Relaxed surfaces of Ti2TaB4 (Imm2)

Miller indices refer to the conventional cell with roughly a = 3.2 Å, b = 3.1 Å, c = 13.8 Å. A slab's termination, or an adsorbate's site, needn't be the most stable one. Unless it was free, the lattice is the bulk crystal's, which may come from another functional.

A (001) slab (8 B, 2 Ta and 4 Ti atoms), relaxed in r2SCAN with the first 6 atoms held:
14
Lattice="3.054 0 0 0 3.2699 0 0 0 26.9311" pbc="T T F"
B 0 1.635 10.852
B 1.527 1.635 11.8
Ta 0 0 12.566
Ti 1.527 1.635 14.365
B 0 0 15.091
B 1.527 0 16.013
Ti 0 0 7.506
B 1.527 1.635 8.19
B 0 1.635 9.087
Ti 1.527 0 9.976
Ti 0 1.635 16.897
B 1.527 0 17.778
B 0 0 18.697
Ta 1.527 1.635 19.435

A (112) slab (20 B, 5 Ta and 10 Ti atoms), relaxed in r2SCAN with the first 9 atoms held:
35
Lattice="4.4743 0 0 -0.1525 7.2666 0 0 0 24.4069" pbc="T T F"
B 0 4.856 10.585
B 0.153 1.039 11.698
Ta 2.39 1.767 11.933
B 3.432 5.391 11.93
Ti 1.195 6.229 12.201
Ti 0.153 3.48 12.486
B 3.432 7.06 12.469
B 2.39 4.17 12.709
B 2.542 0.353 13.822
B 4.394 2.467 7.507
Ta 2.114 3.104 7.691
B 3.208 6.739 7.796
Ti 1.05 0.342 8.033
B 3.298 1.167 8.09
Ti 4.338 4.841 8.247
B 2.125 5.544 8.41
B 2.254 1.74 9.567
Ta 0.015 2.46 9.818
B 1.051 6.077 9.795
Ti 3.284 6.916 10.111
B 1.201 0.483 10.336
Ti 2.237 4.153 10.342
Ta 0.301 1.074 14.081
B 1.345 4.706 14.065
Ti 3.581 5.539 14.289
Ti 2.538 2.784 14.586
B 1.338 6.379 14.598
B 0.293 3.495 14.848
Ta 2.676 0.408 16.142
B 0.296 6.924 16.051
B 3.709 4.045 16.257
Ti 1.518 4.876 16.374
B 3.659 5.733 16.62
Ti 0.43 2.14 16.747
B 2.631 2.739 16.831

A (110) slab (40 B, 10 Ta and 20 Ti atoms), relaxed in r2SCAN:
70
Lattice="4.4743 0 0 0 13.8308 0 0 0 26.0596" pbc="T T F"
Ti 3.426 0.001 7.61
B 1.276 0.846 7.591
B 1.273 13.004 7.601
B 0.155 1.814 8.503
B 0.18 12.027 8.546
Ta 2.404 2.564 8.624
Ti 0.161 4.386 8.553
B 2.429 4.968 8.642
B 2.436 8.834 8.585
Ta 0.165 9.486 8.577
Ti 2.39 11.299 8.598
B 1.35 7.785 9.535
B 1.359 6.009 9.58
B 3.592 0.865 9.723
Ti 3.587 6.914 9.661
B 3.588 12.939 9.714
Ti 1.344 13.823 9.779
B 2.54 1.821 10.818
Ta 0.31 2.571 10.797
Ti 2.549 4.354 10.805
B 0.321 5.101 10.769
B 0.324 8.74 10.764
Ta 2.556 9.506 10.794
Ti 0.304 11.28 10.799
B 2.542 12.008 10.823
B 3.743 6.024 11.873
Ti 1.506 6.901 11.863
B 3.742 7.777 11.868
B 1.497 12.936 11.949
B 1.496 0.863 11.951
Ti 3.724 13.821 11.968
B 0.452 1.806 13.049
Ta 2.697 2.578 13.039
Ti 0.458 4.368 13.018
B 2.701 5.103 13.012
B 2.7 8.721 13.01
Ta 0.455 9.493 13.021
Ti 2.694 11.283 13.042
B 0.452 12.018 13.047
B 1.656 6.021 14.111
Ti 3.903 6.905 14.092
B 1.656 7.778 14.108
B 3.884 0.862 14.191
B 3.884 12.94 14.186
Ti 1.646 13.816 14.197
B 0.61 5.092 15.237
B 0.612 8.736 15.241
B 2.829 1.825 15.295
Ta 0.596 2.591 15.266
Ti 2.848 4.365 15.261
Ta 2.843 9.487 15.263
Ti 0.604 11.269 15.255
B 2.831 12.017 15.29
B 4.039 6.024 16.345
Ti 1.808 6.908 16.281
B 4.034 7.781 16.336
Ti 4.04 -0.001 16.399
B 1.802 0.87 16.525
B 1.793 12.924 16.48
Ta 0.748 9.48 17.436
B 0.724 11.883 17.418
B 0.716 1.918 17.475
Ta 2.988 2.571 17.483
Ti 0.762 4.383 17.462
B 2.973 5.111 17.514
Ti 2.991 11.301 17.507
B 2.998 8.729 17.556
Ti 4.201 6.916 18.449
B 1.88 6.088 18.459
B 1.876 7.761 18.468

A (107) slab (28 B, 7 Ta and 14 Ti atoms), relaxed in r2SCAN with the first 17 atoms held:
49
Lattice="3.054 0 0 1.527 13.3716 0 0 0 26.4576" pbc="T T F"
B 1.527 5.929 11.432
Ti 3.054 7.78 11.53
B 1.527 9.634 11.622
Ta 1.527 3.643 12.053
B 3.054 5.438 12.243
B 3.054 12.91 12.523
Ti 3.054 1.313 12.748
B 1.527 8.727 13.123
Ti 3.054 10.578 13.221
B 1.527 12.433 13.313
Ta 1.527 6.442 13.744
B 3.054 8.237 13.934
B 1.527 2.337 14.214
Ti 3.054 4.111 14.439
B 1.527 11.526 14.814
Ti 1.527 0.005 14.912
B 3.054 1.86 15.004
B 3.054 4.603 7.577
Ti 1.527 6.25 7.72
B 1.527 0.46 8.145
B 1.527 4.049 8.124
Ti 3.054 2.224 8.207
Ta 3.054 11.491 8.693
B 1.527 13.262 8.732
B 3.054 7.277 9.181
Ti 1.527 9.082 9.352
B 1.527 3.145 9.718
Ti 3.054 4.995 9.883
B 1.527 6.824 9.926
Ta 1.527 0.869 10.396
B 3.054 2.658 10.519
B 3.054 10.111 10.808
Ti 1.527 11.894 11.017
Ta 1.527 9.238 15.462
B 3.054 11.04 15.627
B 1.527 5.122 15.93
Ti 3.054 6.89 16.083
B 3.054 0.969 16.507
Ti 1.527 2.782 16.568
B 3.054 4.648 16.717
Ta 1.527 12.03 17.117
B 1.527 0.479 17.286
B 1.527 7.863 17.688
Ti 3.054 9.637 17.801
Ti 1.527 5.571 18.248
B 3.054 3.755 18.314
B 3.054 7.299 18.275
Ta 3.054 1.53 18.75
B 1.527 3.22 18.894
